Relaxed point defects in InScAgO4Au (P21/m)

Each is one defect in a periodic cell, named by the atoms that it adds and removes. Nearby atoms may have rearranged, and its site needn't be the most stable one. Unless it was free, the lattice is the bulk crystal's, which may come from another functional.

O in place of one In atom (Ag12Au12In11O49Sc12, charge -5), loosely relaxed in r2SCAN:
96
Lattice="-11.2567 0 0.0068 -5.6283 9.7817 0.0034 0.0075 0 -12.4334" pbc="T T T"
In -4.089 0.829 -12.426
In -15.445 7.449 -12.395
In -7.032 8.914 -12.404
In -12.73 9.065 -12.419
In -4.075 4.098 -12.314
In -12.647 5.747 -12.301
In -9.873 7.285 -12.278
O -2.234 0.84 -11.355
O -7.753 0.933 -11.36
O -7.942 4.023 -11.379
O -5.094 2.445 -11.307
O -13.495 4.048 -11.31
O -5.143 5.725 -11.261
O -7.93 7.273 -11.294
O -13.573 7.403 -11.262
O -5.26 8.854 -11.268
O -10.783 9.021 -11.253
O -10.87 2.775 -11.195
O -10.807 5.755 -11.197
Ag -7.878 0.889 -9.321
Ag -2.214 0.858 -9.289
Au -5.156 2.43 -9.277
Au -10.817 2.594 -9.255
Ag -8.012 4.012 -9.286
Au -5.219 8.893 -9.281
Ag -13.506 4.038 -9.245
Au -10.798 5.724 -9.192
Au -5.171 5.694 -9.241
Ag -7.91 7.26 -9.221
Ag -13.559 7.362 -9.205
Au -10.803 8.978 -9.238
O -7.917 0.783 -7.204
O -2.334 0.775 -7.196
O -10.779 2.449 -7.204
O -5.173 2.426 -7.225
O -5.174 5.662 -7.197
O -10.799 8.912 -7.197
O -5.169 8.899 -7.234
O -7.954 4.044 -7.15
O -13.588 4.071 -7.148
O -10.795 5.681 -7.144
O -13.561 7.293 -7.125
O -7.956 7.285 -7.129
Sc -9.809 0.793 -6.274
Sc -4.191 0.78 -6.233
Sc -7.056 2.411 -6.157
Sc -1.412 2.413 -6.23
Sc -4.199 4.041 -6.173
Sc -7.049 5.659 -6.154
Sc -4.198 7.304 -6.207
Sc -12.672 8.94 -6.169
Sc -7.044 8.936 -6.167
Sc -9.816 4.021 -6.147
Sc -12.675 5.671 -6.115
Sc -9.822 7.298 -6.146
O -11.668 0.785 -5.308
O -14.553 8.945 -5.254
O -6.061 0.783 -5.189
O -8.913 2.374 -5.223
O -3.29 2.401 -5.249
O -11.723 4.026 -5.172
O -8.908 5.662 -5.171
O -3.306 5.68 -5.195
O -6.067 7.296 -5.17
O -8.93 8.943 -5.221
O -6.074 4.032 -5.148
O -11.704 7.323 -5.119
Au -0.759 0.65 -3.312
Au -5.984 0.785 -3.152
Ag -14.53 8.901 -3.166
Ag -9.524 2.074 -3.099
Ag -3.286 2.461 -3.122
Au -5.949 4.089 -3.084
Au -11.784 4.193 -3.138
Ag -8.906 5.679 -3.061
Ag -3.296 5.703 -3.059
Au -6.083 7.282 -3.121
Au -11.71 7.358 -3.054
Ag -8.925 8.897 -3.06
O -8.129 3.183 -1.69
O -1.396 0.551 -1.463
O -10.507 2.018 -1.227
O -14.45 8.832 -1.151
O -5.95 0.796 -1.134
O -11.789 4.325 -1.132
O -6.097 7.27 -1.09
O -3.233 2.514 -1.026
O -5.823 4.185 -1.046
O -8.978 5.73 -0.978
O -14.52 5.774 -0.953
O -11.736 7.39 -1.018
O -9.052 8.827 -0.947
In -9.731 3.75 -0.307
In -12.384 2.317 -0.218
In -6.991 2.448 -0.136
In -7.054 5.637 -0.004

O in place of one In atom (Ag12Au12In11O49Sc12, charge -2, atomic moments summing to 0.9 μB), loosely relaxed in r2SCAN:
96
Lattice="-11.2567 0 0.0068 -5.6283 9.7817 0.0034 0.0075 0 -12.4334" pbc="T T T"
In -4.204 0.796 -12.415
In -12.609 2.399 -12.414
In -9.83 3.963 -12.417
In -4.206 4.038 -12.429
In -7.05 5.679 -12.425
In -12.73 8.996 -12.4
O -16.147 9.37 -11.871
O -2.32 0.757 -11.362
O -2.337 4.06 -11.373
O -5.134 5.681 -11.358
O -13.608 7.296 -11.355
O -7.959 7.351 -11.405
O -5.162 2.432 -11.332
O -7.937 4.076 -11.337
O -10.787 5.697 -11.329
O -10.774 8.926 -11.329
O -7.724 0.795 -11.246
O -10.899 2.611 -11.227
O -5.483 8.394 -10.917
Ag -2.285 0.798 -9.28
Au -10.84 2.526 -9.251
Au -5.166 2.458 -9.299
Ag -13.557 4.089 -9.281
Ag -7.933 4.08 -9.264
Au -10.793 5.723 -9.294
Au -5.148 5.688 -9.311
Ag -13.583 7.33 -9.272
Ag -7.985 7.37 -9.299
Au -10.781 8.963 -9.297
Ag -7.866 0.835 -9.239
Au -5.254 8.822 -9.032
O -5.165 2.491 -7.257
O -5.152 5.748 -7.259
O -10.79 5.752 -7.25
O -10.785 9.003 -7.258
O -2.308 0.843 -7.19
O -7.942 0.871 -7.163
O -10.769 2.488 -7.21
O -13.565 4.128 -7.188
O -7.931 4.117 -7.178
O -13.568 7.374 -7.178
O -7.931 7.386 -7.185
O -16.399 9.041 -7.07
Sc -4.185 0.864 -6.259
Sc -9.801 0.887 -6.167
Sc -12.661 2.489 -6.226
Sc -7.027 2.493 -6.184
Sc -9.812 4.122 -6.235
Sc -4.185 4.114 -6.249
Sc -12.658 5.746 -6.201
Sc -7.034 5.747 -6.215
Sc -15.431 7.371 -6.195
Sc -9.811 7.375 -6.245
Sc -12.656 9.013 -6.224
Sc -7.047 9.016 -6.146
O -3.289 2.487 -5.265
O -8.937 9.01 -5.251
O -11.707 0.891 -5.212
O -6.048 0.851 -5.198
O -8.898 2.515 -5.23
O -11.693 4.124 -5.19
O -6.049 4.121 -5.184
O -14.537 5.737 -5.242
O -8.912 5.755 -5.25
O -6.069 7.349 -5.178
O -11.686 7.377 -5.18
O -14.501 9.005 -5.235
Au -6.047 0.824 -3.157
Au -0.595 0.888 -3.207
Ag -3.284 2.438 -3.156
Ag -8.885 2.56 -3.161
Au -11.709 4.098 -3.152
Ag -3.275 5.679 -3.169
Au -6.08 7.312 -3.154
Ag -14.341 8.855 -3.201
Ag -8.966 9 -3.168
Au -6.062 4.079 -3.138
Ag -8.945 5.69 -3.15
Au -11.701 7.339 -3.135
O -0.722 0.857 -1.256
O -8.858 2.558 -1.153
O -14.372 8.738 -1.231
O -6.059 0.793 -1.129
O -3.303 2.424 -1.057
O -6.089 4.05 -1.1
O -11.733 4.086 -1.125
O -3.291 5.641 -1.096
O -8.94 5.676 -1.059
O -11.712 7.316 -1.098
O -6.099 7.287 -1.122
O -8.971 8.939 -1.095
In -15.433 7.341 -0.1
In -7.03 8.998 -0.134
In -7.138 2.373 -0.012
In -12.676 5.684 -0.001
In -9.841 7.308 0

O in place of one In atom (Ag12Au12In11O49Sc12, charge -4, atomic moments summing to 0.9 μB), loosely relaxed in r2SCAN:
96
Lattice="-11.2567 0 0.0068 -5.6283 9.7817 0.0034 0.0075 0 -12.4334" pbc="T T T"
In -4.111 0.841 -12.418
In -7.027 5.672 -12.422
In -15.44 7.447 -12.402
In -7.019 8.941 -12.399
In -12.729 9.061 -12.419
In -4.101 4.09 -12.337
In -12.654 5.742 -12.343
In -9.858 7.319 -12.31
O -7.764 0.923 -11.352
O -7.937 4.036 -11.388
O -2.253 0.848 -11.35
O -5.119 2.453 -11.31
O -13.502 4.047 -11.343
O -10.765 5.707 -11.266
O -5.133 5.725 -11.271
O -7.935 7.299 -11.305
O -13.557 7.384 -11.283
O -5.249 8.849 -11.265
O -10.781 9.01 -11.268
O -10.892 2.775 -11.159
Ag -7.887 0.887 -9.304
Ag -2.232 0.851 -9.285
Au -5.175 2.433 -9.275
Ag -13.51 4.024 -9.27
Ag -8.001 3.989 -9.278
Au -5.21 8.895 -9.278
Au -10.828 2.57 -9.222
Au -10.773 5.691 -9.239
Au -5.171 5.692 -9.248
Ag -7.917 7.277 -9.232
Ag -13.559 7.359 -9.222
Au -10.802 8.972 -9.249
O -7.927 0.795 -7.179
O -2.334 0.773 -7.196
O -10.774 2.435 -7.18
O -5.191 2.418 -7.22
O -2.332 4.054 -7.175
O -10.787 5.668 -7.184
O -5.183 5.66 -7.204
O -10.8 8.911 -7.208
O -5.166 8.903 -7.231
O -7.96 4.018 -7.132
O -13.569 7.298 -7.144
O -7.958 7.274 -7.144
Sc -9.812 0.784 -6.254
Sc -4.197 0.778 -6.239
Sc -1.419 2.408 -6.227
Sc -4.202 4.035 -6.197
Sc -12.677 5.669 -6.165
Sc -7.054 5.651 -6.157
Sc -9.827 7.29 -6.169
Sc -4.201 7.298 -6.207
Sc -12.675 8.934 -6.175
Sc -7.047 8.923 -6.201
Sc -7.067 2.405 -6.107
Sc -9.817 4.014 -6.131
O -11.683 0.771 -5.284
O -3.292 2.399 -5.251
O -6.056 0.766 -5.18
O -11.733 4.036 -5.178
O -8.918 5.666 -5.178
O -3.298 5.672 -5.217
O -6.076 7.295 -5.172
O -14.553 8.933 -5.246
O -8.924 8.936 -5.226
O -8.941 2.365 -5.146
O -6.065 4.037 -5.143
O -11.706 7.305 -5.138
Au -0.74 0.669 -3.295
Ag -14.508 8.872 -3.17
Au -5.99 0.779 -3.148
Ag -3.299 2.455 -3.132
Au -5.957 4.094 -3.088
Au -11.78 4.178 -3.15
Ag -8.904 5.713 -3.077
Ag -3.307 5.696 -3.087
Au -11.702 7.342 -3.078
Au -6.085 7.292 -3.126
Ag -8.943 8.904 -3.087
Ag -9.551 2.086 -2.946
O -8.175 3.211 -1.753
O -1.237 0.624 -1.407
O -14.441 8.827 -1.159
O -5.977 0.81 -1.131
O -11.78 4.271 -1.143
O -6.094 7.292 -1.096
O -10.298 2.018 -1.032
O -3.244 2.504 -1.041
O -5.889 4.158 -1.048
O -14.536 5.758 -0.981
O -8.946 5.758 -0.994
O -11.723 7.382 -1.04
O -9.017 8.877 -0.982
In -12.408 2.351 -0.158
In -9.764 3.889 -0.179
In -7.045 2.437 -0.135

Ag in place of one O atom (Ag13Au12In12O47Sc12, charge +1), loosely relaxed in r2SCAN:
96
Lattice="-11.2567 0 0.0068 -5.6283 9.7817 0.0034 0.0075 0 -12.4334" pbc="T T T"
In -9.853 0.793 -12.368
In -1.403 2.422 -12.396
In -9.836 4.062 -12.384
In -4.2 4.057 -12.412
In -7.068 5.678 -12.425
In -9.836 7.314 -12.397
In -4.253 7.277 -12.372
In -12.7 8.836 -12.111
O -2.417 0.793 -11.457
O -7.928 0.817 -11.351
O -5.165 2.36 -11.43
O -7.95 4.027 -11.363
O -7.961 7.312 -11.354
O -10.744 9.024 -11.357
O -10.788 2.425 -11.295
O -2.329 4.051 -11.343
O -10.806 5.698 -11.296
O -5.196 5.65 -11.307
O -13.651 7.216 -11.252
O -5.189 8.938 -11.313
Au -5.158 2.42 -9.35
Ag -2.4 0.816 -9.339
Au -10.78 2.444 -9.251
Ag -7.904 4.05 -9.256
Au -5.177 5.695 -9.262
Ag -7.94 7.334 -9.261
Au -10.769 9.017 -9.282
Au -5.177 8.962 -9.261
Ag -7.905 0.874 -9.226
Ag -13.551 4.098 -9.246
Au -10.807 5.715 -9.246
Ag -13.585 7.264 -9.154
O -5.141 2.49 -7.302
O -2.287 0.845 -7.236
O -10.76 2.47 -7.231
O -13.533 4.133 -7.168
O -7.922 4.093 -7.168
O -10.791 5.734 -7.217
O -5.148 5.745 -7.239
O -7.932 7.351 -7.183
O -16.402 8.991 -7.229
O -10.801 8.982 -7.246
O -7.92 0.83 -7.14
O -13.532 7.382 -7.091
Sc -4.189 0.85 -6.267
Sc -4.168 4.108 -6.261
Sc -9.794 0.84 -6.211
Sc -12.651 2.469 -6.238
Sc -7 2.454 -6.168
Sc -9.791 4.1 -6.219
Sc -7.03 5.725 -6.197
Sc -15.425 7.368 -6.211
Sc -9.805 7.364 -6.236
Sc -7.036 8.999 -6.229
Sc -12.649 5.74 -6.132
Sc -12.633 9.03 -6.085
O -3.253 2.481 -5.266
O -8.902 9.003 -5.272
O -11.698 0.843 -5.168
O -5.988 0.885 -5.17
O -8.897 2.47 -5.217
O -6.028 4.104 -5.182
O -14.546 5.727 -5.213
O -8.906 5.734 -5.226
O -6.083 7.354 -5.164
O -14.553 8.997 -5.196
O -11.668 4.09 -5.149
O -11.657 7.372 -5.103
Ag -8.993 2.451 -3.152
Ag -2.949 2.648 -3.208
Au -6.055 4.094 -3.16
Ag -15.13 8.724 -3.165
Ag -8.892 8.898 -3.211
Au -11.714 0.834 -3.14
Au -11.648 4.099 -3.126
Ag -8.936 5.706 -3.149
Ag -3.317 5.721 -3.145
Au -6.183 7.259 -3.141
Au -11.709 7.358 -3.078
Au -5.244 1.261 -2.977
Ag -7.325 0.148 -2.211
O -11.709 0.792 -1.089
O -8.945 2.4 -1.056
O -3.189 2.547 -1.126
O -11.694 4.058 -1.082
O -6.092 4.073 -1.112
O -8.953 5.676 -1.054
O -3.314 5.707 -1.052
O -6.119 7.3 -1.093
O -8.919 8.87 -1.127
O -11.763 7.345 -1.019
O -14.573 8.92 -0.989
In -4.231 0.822 -0.293
In -7.051 2.442 -0.044
In -12.69 5.655 0.005
In -7.078 8.947 -0.005

Ag in place of one O atom (Ag13Au12In12O47Sc12, charge +3), loosely relaxed in r2SCAN:
96
Lattice="-11.2567 0 0.0068 -5.6283 9.7817 0.0034 0.0075 0 -12.4334" pbc="T T T"
In -9.812 0.803 -12.386
In -4.197 0.802 -12.398
In -9.811 4.067 -12.403
In -4.188 4.062 -12.392
In -7.033 5.698 -12.419
In -15.443 7.321 -12.395
In -9.817 7.328 -12.386
O -7.937 0.814 -11.288
O -2.308 0.807 -11.329
O -10.778 2.435 -11.276
O -5.17 2.426 -11.289
O -13.561 4.052 -11.328
O -7.941 4.055 -11.301
O -10.78 5.691 -11.296
O -5.151 5.695 -11.3
O -13.567 7.31 -11.308
O -7.935 7.347 -11.324
O -10.798 8.96 -11.274
O -5.151 8.957 -11.278
Ag -8.038 2.265 -9.428
Ag -2.32 0.833 -9.256
Au -5.215 2.446 -9.252
Ag -2.286 3.921 -9.265
Au -10.778 5.669 -9.268
Au -5.143 5.725 -9.272
Ag -7.938 7.623 -9.257
Ag -13.684 9.396 -9.283
Au -10.83 2.411 -9.242
Ag -7.928 4.889 -9.211
Ag -13.502 6.764 -9.219
Au -10.875 8.953 -9.239
Au -5.209 8.985 -9.243
O -2.353 0.81 -7.184
O -10.823 2.391 -7.218
O -5.246 2.463 -7.224
O -13.568 4.054 -7.183
O -10.782 5.66 -7.242
O -5.154 5.744 -7.247
O -7.943 7.356 -7.183
O -10.883 8.933 -7.212
O -5.199 9.007 -7.216
O -7.882 4.07 -7.143
O -13.509 7.319 -7.131
Sc -4.169 4.113 -6.25
Sc -4.229 0.81 -6.248
Sc -1.479 2.445 -6.169
Sc -9.797 4.048 -6.249
Sc -12.653 5.636 -6.158
Sc -7.025 5.758 -6.17
Sc -15.432 7.348 -6.238
Sc -9.798 7.287 -6.238
Sc -7.108 8.957 -6.155
Sc -10.033 0.81 -6.049
Sc -6.937 2.627 -5.971
Sc -12.564 8.776 -5.951
O -8.87 2.344 -5.323
O -3.354 2.444 -5.254
O -14.503 9.051 -5.317
O -6.161 0.81 -5.227
O -11.668 4.019 -5.166
O -8.909 5.685 -5.248
O -3.283 5.712 -5.248
O -6.045 7.373 -5.167
O -8.985 8.959 -5.245
O -0.538 0.811 -5.116
O -6.008 4.178 -5.118
O -11.638 7.219 -5.106
Au -6.137 0.802 -3.162
Ag -8.928 2.383 -3.171
Ag -3.343 2.435 -3.15
Ag -14.553 9.007 -3.16
Au -11.716 0.805 -3.078
Au -11.677 4.04 -3.126
Au -6.046 4.111 -3.09
Ag -8.932 5.696 -3.146
Ag -3.313 5.694 -3.149
Au -11.678 7.282 -3.077
Au -6.055 7.35 -3.127
Ag -8.978 8.96 -3.144
O -11.695 0.805 -1.054
O -6.086 0.795 -1.11
O -11.695 4.056 -1.082
O -6.074 4.071 -1.066
O -11.703 7.325 -1.055
O -6.074 7.329 -1.081
O -8.921 2.428 -1.05
O -3.302 2.428 -1.045
O -8.913 5.703 -1.039
O -3.291 5.686 -1.048
O -14.544 8.956 -1.036
O -8.932 8.958 -1.041
In -7.035 2.434 -0.036
In -1.413 2.435 -0.003
In -12.668 5.685 0
In -12.669 8.952 0.006
In -7.04 8.959 -0.004

Ag in place of one O atom (Ag13Au12In12O47Sc12, charge +2, atomic moments summing to 0.6 μB), loosely relaxed in r2SCAN:
96
Lattice="-11.2567 0 0.0068 -5.6283 9.7817 0.0034 0.0075 0 -12.4334" pbc="T T T"
In -9.803 0.796 -12.383
In -4.199 0.797 -12.411
In -9.814 4.057 -12.399
In -4.195 4.055 -12.393
In -7.039 5.689 -12.417
In -15.445 7.319 -12.4
In -9.823 7.324 -12.385
In -12.673 8.957 -12.404
O -7.943 0.798 -11.287
O -2.315 0.801 -11.342
O -10.79 2.43 -11.294
O -5.161 2.421 -11.298
O -13.567 4.049 -11.334
O -7.948 4.057 -11.301
O -10.786 5.686 -11.294
O -5.155 5.692 -11.299
O -13.574 7.3 -11.317
O -7.939 7.339 -11.326
O -5.157 8.948 -11.297
O -10.789 8.957 -11.288
Ag -2.322 0.839 -9.257
Ag -8.033 2.236 -9.257
Au -10.858 2.427 -9.258
Au -5.184 2.442 -9.26
Ag -2.307 3.936 -9.259
Au -10.792 5.678 -9.26
Au -5.148 5.718 -9.265
Au -5.203 8.971 -9.26
Ag -7.943 4.872 -9.235
Ag -13.527 6.811 -9.238
Ag -7.932 7.621 -9.248
Au -10.822 8.95 -9.249
Ag -13.65 9.471 -9.039
O -2.337 0.814 -7.17
O -10.848 2.43 -7.228
O -5.195 2.473 -7.229
O -13.567 4.059 -7.166
O -7.897 4.119 -7.15
O -10.786 5.677 -7.232
O -5.159 5.733 -7.236
O -7.941 7.358 -7.165
O -10.827 8.932 -7.217
O -5.222 8.974 -7.228
O -13.524 7.282 -7.143
Sc -9.981 0.81 -6.167
Sc -4.216 0.814 -6.245
Sc -1.461 2.447 -6.159
Sc -9.803 4.059 -6.247
Sc -4.169 4.106 -6.234
Sc -7.031 5.757 -6.15
Sc -15.438 7.345 -6.239
Sc -9.799 7.303 -6.221
Sc -6.955 2.597 -6.067
Sc -12.656 5.646 -6.145
Sc -7.089 8.963 -6.147
Sc -12.586 8.812 -6.048
O -8.871 2.352 -5.347
O -14.506 9.046 -5.334
O -6.161 0.815 -5.242
O -3.338 2.442 -5.238
O -11.665 4.035 -5.154
O -8.918 5.691 -5.229
O -3.29 5.714 -5.234
O -6.041 7.369 -5.155
O -8.968 8.969 -5.23
O -0.469 0.813 -5.142
O -6.033 4.135 -5.131
O -11.663 7.269 -5.122
Au -6.14 0.801 -3.171
Ag -8.914 2.379 -3.19
Ag -14.541 9.009 -3.18
Au -11.69 0.803 -3.099
Ag -3.339 2.432 -3.148
Au -11.677 4.047 -3.12
Au -6.066 4.082 -3.095
Ag -8.944 5.693 -3.136
Ag -3.32 5.692 -3.144
Au -11.692 7.31 -3.088
Au -6.059 7.34 -3.121
Ag -8.968 8.961 -3.14
O -11.691 0.798 -1.068
O -6.088 0.792 -1.115
O -8.923 2.429 -1.059
O -3.3 2.427 -1.052
O -11.702 4.058 -1.078
O -6.087 4.054 -1.064
O -11.711 7.328 -1.058
O -6.081 7.316 -1.078
O -14.547 8.944 -1.052
O -8.923 5.698 -1.036
O -3.3 5.677 -1.049
O -8.928 8.949 -1.045
In -7.049 2.416 0.004
In -1.415 2.426 -0.005
In -12.674 5.685 0.002
In -7.041 8.955 -0.001

Ag in place of one In atom (Ag13Au12In11O48Sc12, charge -2), relaxed in r2SCAN:
96
Lattice="-11.2567 0 0.0068 -5.6283 9.7817 0.0034 0.0075 0 -12.4334" pbc="T T T"
Ag -9.838 0.817 -12.397
In -4.197 0.816 -12.411
In -9.822 4.053 -12.411
In -4.196 4.076 -12.415
In -9.822 7.337 -12.413
In -15.449 7.363 -12.414
O -13.585 4.086 -11.36
O -7.954 7.333 -11.363
O -7.722 0.815 -11.283
O -2.333 0.817 -11.349
O -5.143 2.459 -11.321
O -7.929 4.098 -11.34
O -10.785 5.727 -11.319
O -5.158 5.691 -11.324
O -13.558 7.319 -11.341
O -5.263 8.779 -11.255
O -10.77 8.955 -11.32
O -10.895 2.639 -11.246
Ag -2.292 0.822 -9.268
Au -10.858 2.537 -9.251
Au -5.163 2.454 -9.284
Ag -13.564 4.081 -9.266
Ag -7.933 4.079 -9.259
Au -10.802 5.72 -9.279
Au -5.174 5.695 -9.285
Ag -13.557 7.339 -9.26
Ag -7.932 7.339 -9.27
Au -5.222 8.881 -9.259
Au -10.789 8.962 -9.282
Ag -7.843 0.815 -9.245
O -7.944 0.818 -7.169
O -2.324 0.817 -7.181
O -5.182 2.45 -7.246
O -10.81 2.455 -7.219
O -13.577 4.081 -7.17
O -7.945 4.077 -7.171
O -10.809 5.709 -7.239
O -5.182 5.703 -7.246
O -13.572 7.336 -7.171
O -7.949 7.332 -7.174
O -10.809 8.965 -7.244
O -5.183 8.964 -7.227
Sc -9.834 0.816 -6.244
Sc -4.2 0.816 -6.246
Sc -7.052 2.446 -6.183
Sc -1.422 2.445 -6.188
Sc -9.83 4.075 -6.231
Sc -4.2 4.076 -6.239
Sc -12.681 5.708 -6.181
Sc -7.052 5.706 -6.184
Sc -15.459 7.339 -6.236
Sc -9.829 7.337 -6.235
Sc -12.681 8.968 -6.182
Sc -7.051 8.969 -6.188
O -8.934 2.443 -5.254
O -3.31 2.446 -5.253
O -3.308 5.708 -5.25
O -14.563 8.968 -5.255
O -8.937 8.967 -5.25
O -11.703 0.814 -5.208
O -6.066 0.814 -5.188
O -11.705 4.083 -5.178
O -6.069 4.075 -5.175
O -8.934 5.708 -5.244
O -11.698 7.338 -5.175
O -6.074 7.332 -5.185
Au -6.051 0.813 -3.153
Au -0.567 0.817 -3.186
Ag -3.305 2.438 -3.154
Ag -8.901 2.52 -3.181
Ag -3.317 5.715 -3.154
Au -6.081 7.325 -3.152
Ag -14.517 8.877 -3.183
Ag -8.929 8.974 -3.152
Au -11.713 4.087 -3.145
Au -6.065 4.074 -3.137
Ag -8.944 5.696 -3.149
Au -11.69 7.333 -3.136
O -0.671 0.82 -1.194
O -6.054 0.817 -1.123
O -3.311 2.453 -1.058
O -8.826 2.622 -1.146
O -11.721 4.098 -1.114
O -6.068 4.084 -1.098
O -8.927 5.72 -1.057
O -3.301 5.691 -1.06
O -11.693 7.329 -1.096
O -6.093 7.318 -1.121
O -14.451 8.789 -1.149
O -8.938 8.96 -1.056
In -12.652 2.436 -0.005
In -7.07 2.432 -0.007
In -12.673 5.707 -0.003
In -7.045 5.708 -0.007
In -12.698 8.983 -0.008
In -7.022 8.981 -0.012

Ag in place of one In atom (Ag13Au12In11O48Sc12, charge -1, atomic moments summing to 1 μB), relaxed in r2SCAN:
96
Lattice="-11.2567 0 0.0068 -5.6283 9.7817 0.0034 0.0075 0 -12.4334" pbc="T T T"
Ag -9.831 0.819 -12.418
In -4.194 0.822 -12.413
In -4.188 4.079 -12.415
In -9.833 7.347 -12.412
In -15.464 7.35 -12.369
In -7.024 8.968 -12.411
O -7.887 0.845 -11.354
O -2.322 0.83 -11.354
O -13.56 4.073 -11.361
O -7.936 4.097 -11.355
O -7.973 7.324 -11.355
O -5.162 2.45 -11.334
O -10.785 2.493 -11.327
O -10.787 5.702 -11.332
O -5.158 5.672 -11.309
O -13.557 7.337 -11.346
O -10.795 8.973 -11.318
O -5.274 8.772 -11.225
Ag -7.909 0.827 -9.278
Ag -2.285 0.818 -9.265
Au -5.179 2.444 -9.292
Au -10.797 2.45 -9.3
Ag -13.55 4.07 -9.264
Ag -7.929 4.085 -9.27
Au -10.806 5.705 -9.29
Au -5.172 5.687 -9.269
Ag -13.561 7.346 -9.253
Ag -7.939 7.332 -9.261
Au -10.809 8.969 -9.276
Au -5.229 8.876 -9.229
O -10.815 2.438 -7.261
O -5.178 2.441 -7.258
O -10.814 5.709 -7.255
O -7.947 0.801 -7.186
O -2.317 0.806 -7.176
O -13.577 4.076 -7.175
O -7.943 4.078 -7.185
O -5.177 5.706 -7.234
O -13.581 7.334 -7.163
O -7.946 7.335 -7.168
O -10.81 8.961 -7.244
O -5.182 8.955 -7.202
Sc -9.832 4.07 -6.258
Sc -9.832 0.809 -6.241
Sc -4.2 0.811 -6.244
Sc -7.054 2.439 -6.205
Sc -1.422 2.44 -6.195
Sc -4.201 4.071 -6.238
Sc -12.681 5.702 -6.182
Sc -7.053 5.702 -6.184
Sc -15.457 7.334 -6.205
Sc -9.828 7.332 -6.235
Sc -12.682 8.964 -6.176
Sc -7.051 8.964 -6.168
O -8.936 2.443 -5.277
O -3.307 2.44 -5.253
O -8.94 5.695 -5.252
O -11.701 0.821 -5.174
O -6.071 0.816 -5.186
O -11.697 4.071 -5.186
O -6.074 4.063 -5.184
O -3.302 5.695 -5.24
O -11.698 7.33 -5.171
O -6.079 7.323 -5.163
O -14.557 8.971 -5.226
O -8.942 8.963 -5.24
Au -6.062 0.813 -3.153
Ag -3.303 2.437 -3.16
Ag -8.888 2.537 -3.211
Au -11.707 4.079 -3.153
Ag -8.944 5.703 -3.16
Au -0.472 0.813 -3.146
Au -6.054 4.081 -3.15
Ag -3.319 5.722 -3.149
Au -11.706 7.342 -3.138
Au -6.078 7.326 -3.133
Ag -14.58 8.969 -3.135
Ag -8.932 8.974 -3.149
O -8.81 2.645 -1.18
O -6.065 0.815 -1.112
O -0.521 0.802 -1.125
O -3.292 2.452 -1.063
O -11.72 4.091 -1.113
O -6.047 4.102 -1.11
O -8.926 5.75 -1.068
O -3.3 5.725 -1.052
O -6.086 7.329 -1.099
O -11.719 7.353 -1.096
O -14.555 8.939 -1.055
O -8.923 8.975 -1.051
In -12.649 2.438 -0.012
In -7.06 2.461 -0.043
In -9.814 4.073 -0.02
In -12.673 5.712 -0.006
In -7.043 5.71 -0.007
In -12.694 8.99 0

Sc in place of one O atom (Ag12Au12In12O47Sc13, charge +1), loosely relaxed in r2SCAN:
96
Lattice="-11.2567 0 0.0068 -5.6283 9.7817 0.0034 0.0075 0 -12.4334" pbc="T T T"
In -9.835 0.787 -12.425
O -5.136 2.231 -11.708
O -2.488 0.815 -11.486
O -10.769 9.052 -11.484
O -7.911 0.8 -11.446
O -7.97 4.02 -11.42
O -2.362 4.032 -11.413
O -10.817 5.691 -11.352
O -5.159 5.693 -11.364
O -7.975 7.332 -11.379
O -13.559 7.36 -11.426
O -10.81 2.427 -11.347
O -5.164 8.923 -11.343
In -4.063 1.633 -9.844
Au -10.844 8.939 -9.394
Ag -7.868 0.888 -9.331
Au -10.799 2.457 -9.309
Ag -13.566 4.039 -9.299
Ag -8.362 4.145 -9.332
Au -10.853 5.718 -9.314
Au -5.148 5.813 -9.326
Ag -13.55 7.374 -9.322
Ag -7.961 7.351 -9.299
Au -16.31 8.841 -9.3
Ag -1.649 0.575 -9.241
Au -5.926 3.247 -9.007
O -10.822 2.44 -7.293
O -10.833 5.688 -7.299
O -5.183 5.732 -7.302
O -10.828 8.946 -7.346
O -5.177 8.939 -7.293
O -7.957 0.829 -7.238
O -2.351 0.79 -7.174
O -8.002 4.069 -7.239
O -2.349 4.06 -7.226
O -13.597 7.33 -7.239
O -7.963 7.341 -7.238
O -5.205 2.409 -7.101
Sc -9.831 0.805 -6.284
Sc -9.855 7.323 -6.302
Sc -4.268 0.802 -6.159
Sc -1.449 2.423 -6.231
Sc -9.845 4.064 -6.238
Sc -4.22 4.055 -6.24
Sc -12.708 5.701 -6.242
Sc -7.083 5.701 -6.249
Sc -15.459 7.331 -6.24
Sc -12.679 8.986 -6.203
Sc -7.079 8.962 -6.19
Sc -7.041 2.376 -6.086
O -8.976 2.426 -5.262
O -3.296 2.444 -5.263
O -8.952 5.705 -5.291
O -3.313 5.701 -5.279
O -8.964 8.915 -5.277
O -14.571 8.968 -5.281
O -11.698 0.8 -5.203
O -11.727 4.071 -5.214
O -6.117 4.115 -5.208
O -11.714 7.323 -5.232
O -6.096 7.318 -5.211
O -6.122 0.75 -5.143
Au -0.452 0.782 -3.174
Ag -9.024 2.397 -3.197
Ag -3.239 2.473 -3.228
Au -11.718 4.076 -3.188
Au -6.114 4.111 -3.193
Ag -8.954 5.699 -3.197
Ag -3.312 5.7 -3.202
Au -11.705 7.313 -3.208
Au -6.099 7.318 -3.181
Ag -8.935 8.844 -3.226
Ag -14.606 8.982 -3.203
Au -6.267 0.702 -2.452
O -3.248 2.424 -1.187
O -6.119 4.109 -1.155
O -11.716 7.267 -1.16
O -8.905 8.875 -1.16
O -0.47 0.778 -1.112
O -8.998 2.416 -1.113
O -11.731 4.064 -1.137
O -8.943 5.695 -1.09
O -3.318 5.668 -1.107
O -6.11 7.312 -1.129
O -14.621 8.945 -1.109
Sc -4.161 0.772 -0.406
In -7.063 2.402 -0.192
In -12.675 8.965 -0.175
In -1.418 2.428 -0.07
In -4.238 4.031 -0.077
In -4.213 7.308 -0.051
In -9.856 4.063 -0.048
In -12.703 5.684 -0.041
In -7.073 5.691 -0.023
In -9.861 7.315 -0.021
In -7.06 8.937 -0.042
